Relaxed point defects in LiInO2 (I41/amd)

Each is one defect in a periodic cell, named by the atoms that it adds and removes. Nearby atoms may have rearranged, and its site needn't be the most stable one. Unless it was free, the lattice is the bulk crystal's, which may come from another functional.

One interstitial H atom (HIn20Li20O40, charge +1), loosely relaxed in r2SCAN+rVV10:
81
Lattice="-8.6458 4.3229 0 -4.3229 -8.6458 0 4.3229 0 9.1946" pbc="T T T"
H -4.317 -6.845 0.368
O -2.114 -1.07 1.031
Li -8.649 3.172 1.036
O -6.528 3.25 1.037
O -4.32 -7.489 1.102
O -6.421 -5.417 1.066
O -2.212 -5.416 1.064
In -10.712 -3.254 1.144
O -6.485 -1.081 1.05
In -2.252 1.066 1.136
Li -8.654 -5.414 1.196
In -6.472 -3.24 1.174
In -2.156 -3.238 1.165
Li -8.612 -1.071 1.176
Li -4.347 -1.102 1.167
In -6.495 1.08 1.16
O -8.608 -3.256 1.304
O -4.315 -3.204 1.321
O -8.65 1.071 1.276
O -4.356 1.094 1.298
Li -4.31 -5.197 1.463
O -10.84 -3.248 3.296
O -2.153 -3.235 3.345
O -6.493 1.088 3.348
O -2.124 1.08 3.285
Li -6.489 -5.394 3.442
Li -2.139 -5.394 3.443
O -6.473 -3.247 3.367
Li -2.147 -1.068 3.449
Li -6.498 3.24 3.446
In -4.324 -7.553 3.521
O -4.31 -5.403 3.546
In -8.643 -3.241 3.476
In -4.31 -3.204 3.496
In 0 -3.233 3.458
Li -6.488 -1.067 3.469
In -4.323 1.08 3.47
O -8.644 -5.403 3.56
O -8.654 -1.086 3.577
O -4.315 -1.063 3.596
O -0.002 -1.047 3.566
O 0.001 -3.245 5.648
O -4.311 1.078 5.645
O -8.658 -3.255 5.653
Li -6.461 -3.244 5.713
O -4.312 -3.24 5.663
Li -6.494 1.075 5.737
O 0.002 1.09 5.681
In -4.321 3.217 5.734
Li -2.178 -7.566 5.822
In -4.313 -5.392 5.766
In 0 -5.399 5.755
Li -2.148 -3.24 5.773
In -4.322 -1.071 5.777
In -0.003 -1.085 5.764
O -6.476 -5.404 5.865
O -2.155 -5.406 5.883
O -6.49 -1.082 5.88
O -2.158 -1.078 5.888
O 2.159 -1.081 5.866
Li -2.164 1.074 5.861
Li -8.638 -3.311 7.682
O -4.315 -5.399 7.949
O 0.003 -1.081 7.944
O -4.323 3.24 7.917
O 0.002 -5.561 7.961
In -6.478 -5.408 8.049
Li -4.311 -3.249 7.995
Li 0.004 -3.202 8.042
O -4.325 -1.088 7.953
In 2.159 -1.095 8.045
Li -4.322 1.064 8.031
Li -0.01 1.081 7.986
In -2.154 -5.404 8.071
In -6.487 -1.092 8.066
In -2.159 -1.089 8.068
O -2.172 -7.574 8.158
O -6.471 -3.253 8.175
O -2.12 -3.253 8.186
O 2.133 -3.258 8.183
O -2.165 1.08 8.162

One interstitial H atom (HIn20Li20O40, charge -1), loosely relaxed in r2SCAN+rVV10:
81
Lattice="-8.6458 4.3229 0 -4.3229 -8.6458 0 4.3229 0 9.1946" pbc="T T T"
H -3.569 -4.307 0.002
O -6.416 -5.412 1.023
O -6.545 -1.059 1.033
O -2.141 -1.09 1.024
O -6.48 3.239 1.014
Li -8.624 -5.412 1.147
In -2.253 -3.286 1.074
Li -8.621 -1.074 1.146
Li -0.031 -1.113 1.125
In -6.506 1.094 1.15
In -2.16 1.07 1.146
In -10.778 -3.268 1.155
In -6.447 -3.242 1.169
O -10.564 -1.167 1.217
Li -4.325 -1.035 1.173
O -8.674 1.137 1.247
O -4.308 -7.555 1.276
Li -4.368 -5.463 1.318
O -8.595 -3.35 1.252
O -4.331 1.071 1.277
O -4.388 -2.937 1.484
Li -2.127 -5.39 3.284
O -2.162 -3.242 3.306
O -6.5 1.093 3.321
O -2.156 1.073 3.318
In -4.32 -7.576 3.446
O -10.802 -3.297 3.355
In -8.635 -3.268 3.412
O -6.495 -3.258 3.374
In -0.023 -3.239 3.423
Li -6.48 -1.073 3.44
Li -2.173 -1.102 3.398
Li -6.483 -5.393 3.478
O -4.331 -5.399 3.522
In -4.322 -3.203 3.543
O -8.599 -1.084 3.531
In -4.329 1.078 3.461
Li -6.487 3.227 3.523
O -8.631 -5.431 3.552
O -0.017 -1.085 3.575
O -4.339 -1.041 3.662
O -8.65 -3.278 5.562
O -4.27 1.103 5.639
O -0.023 1.078 5.62
Li -2.147 -7.575 5.65
In -4.313 -5.41 5.733
O -0.02 -3.253 5.651
O -4.308 -3.241 5.685
In -8.648 -1.112 5.665
In -0.009 -1.084 5.743
In -4.315 3.24 5.739
O -2.185 -5.397 5.822
Li -2.166 -3.256 5.76
Li -6.497 -3.211 5.802
In -4.349 -1.054 5.821
O 2.156 -1.048 5.822
Li -2.167 1.072 5.755
O -6.464 -5.396 5.853
O -6.489 -1.072 5.918
O -2.17 -1.09 5.892
Li -6.449 1.071 5.909
O -0.076 -5.699 7.725
O -4.308 -5.417 7.925
Li -0.068 -3.194 7.872
O 0.001 -1.118 7.919
O -4.285 3.338 7.911
In -6.463 -5.388 8.035
In -2.145 -5.426 8.022
Li -8.622 -3.28 7.983
O -4.334 -1.11 7.973
In 2.182 -1.067 8.027
Li 0.008 1.086 8.041
O -6.224 1.165 7.98
Li -4.346 -3.217 8.065
In -2.171 -1.085 8.062
In -6.582 -1.027 8.136
Li -4.294 1.094 8.065
O -2.252 -7.588 8.177
O -2.099 -3.259 8.17
O -6.443 -3.221 8.17
O -2.154 1.087 8.156
